Relaxed structures: CrAlF6

The Al and Cr atoms of CrAlF6 were arranged in different patterns on the sites that they share. All patterns used one cell of 16 atoms with 4 of these sites, and the atoms and the lattice relaxed.

CrAlF6 (Fm-3m), spin-polarized, relaxed in HSE06:
{"group": "Fm-3m", "cell": {"a": 7.406}, "sites": [["Al", "4a", 0, 0, 0], ["Cr", "4b", 0, 0, 0.5], ["F", "24e", 0, 0, 0.2433]]}

CrAlF6 (Fm-3m), spin-polarized, relaxed in PBEsol:
{"group": "Fm-3m", "cell": {"a": 7.403}, "sites": [["Al", "4a", 0, 0, 0], ["Cr", "4b", 0, 0, 0.5], ["F", "24e", 0, 0, 0.2439]]}

CrAlF6 (Fm-3m), spin-polarized, relaxed in r2SCAN+rVV10:
{"group": "Fm-3m", "cell": {"a": 7.384}, "sites": [["Al", "4a", 0, 0, 0], ["Cr", "4b", 0, 0, 0.5], ["F", "24e", 0, 0, 0.2432]]}

CrAlF6 (P4/mmm), P4/mmm order with 67% unlike pairs, spin-polarized, relaxed in HSE06:
{"group": "P4/mmm", "cell": {"a": 5.231, "c": 3.724}, "sites": [["Al", "1c", 0.5, 0.5, 0], ["Cr", "1a", 0, 0, 0], ["F", "1b", 0, 0, 0.5], ["F", "1d", 0.5, 0.5, 0.5], ["F", "4j", 0.2574, 0.2574, 0]]}

CrAlF6 (P4/mmm), P4/mmm order with 67% unlike pairs, spin-polarized, relaxed in PBEsol:
{"group": "P4/mmm", "cell": {"a": 5.229, "c": 3.72}, "sites": [["Al", "1c", 0.5, 0.5, 0], ["Cr", "1a", 0, 0, 0], ["F", "1b", 0, 0, 0.5], ["F", "1d", 0.5, 0.5, 0.5], ["F", "4j", 0.2566, 0.2566, 0]]}

CrAlF6 (P4/mmm), P4/mmm order with 67% unlike pairs, spin-polarized, relaxed in r2SCAN:
{"group": "P4/mmm", "cell": {"a": 5.227, "c": 3.721}, "sites": [["Al", "1c", 0.5, 0.5, 0], ["Cr", "1a", 0, 0, 0], ["F", "1b", 0, 0, 0.5], ["F", "1d", 0.5, 0.5, 0.5], ["F", "4j", 0.2575, 0.2575, 0]]}

CrAlF6 (P4/mmm), P4/mmm order with 67% unlike pairs, spin-polarized, relaxed in r2SCAN+rVV10:
{"group": "P4/mmm", "cell": {"a": 5.216, "c": 3.713}, "sites": [["Al", "1c", 0.5, 0.5, 0], ["Cr", "1a", 0, 0, 0], ["F", "1b", 0, 0, 0.5], ["F", "1d", 0.5, 0.5, 0.5], ["F", "4j", 0.2575, 0.2575, 0]]}

CrAlF6 (P4/mmm), P4/mmm order with 33% unlike pairs, spin-polarized, relaxed in HSE06:
{"group": "P4/mmm", "cell": {"a": 3.721, "c": 7.386}, "sites": [["Al", "1c", 0.5, 0.5, 0], ["Cr", "1d", 0.5, 0.5, 0.5], ["F", "2e", 0, 0.5, 0.5], ["F", "2f", 0, 0.5, 0], ["F", "2h", 0.5, 0.5, 0.2415]]}

CrAlF6 (P4/mmm), P4/mmm order with 33% unlike pairs, spin-polarized, relaxed in PBEsol:
{"group": "P4/mmm", "cell": {"a": 3.718, "c": 7.386}, "sites": [["Al", "1c", 0.5, 0.5, 0], ["Cr", "1d", 0.5, 0.5, 0.5], ["F", "2e", 0, 0.5, 0.5], ["F", "2f", 0, 0.5, 0], ["F", "2h", 0.5, 0.5, 0.2426]]}

CrAlF6 (P4/mmm), P4/mmm order with 33% unlike pairs, spin-polarized, relaxed in r2SCAN:
{"group": "P4/mmm", "cell": {"a": 3.718, "c": 7.381}, "sites": [["Al", "1c", 0.5, 0.5, 0], ["Cr", "1d", 0.5, 0.5, 0.5], ["F", "2e", 0, 0.5, 0.5], ["F", "2f", 0, 0.5, 0], ["F", "2h", 0.5, 0.5, 0.2415]]}

CrAlF6 (P4/mmm), P4/mmm order with 33% unlike pairs, spin-polarized, relaxed in r2SCAN+rVV10:
{"group": "P4/mmm", "cell": {"a": 3.71, "c": 7.365}, "sites": [["Al", "1c", 0.5, 0.5, 0], ["Cr", "1d", 0.5, 0.5, 0.5], ["F", "2e", 0, 0.5, 0.5], ["F", "2f", 0, 0.5, 0], ["F", "2h", 0.5, 0.5, 0.2416]]}
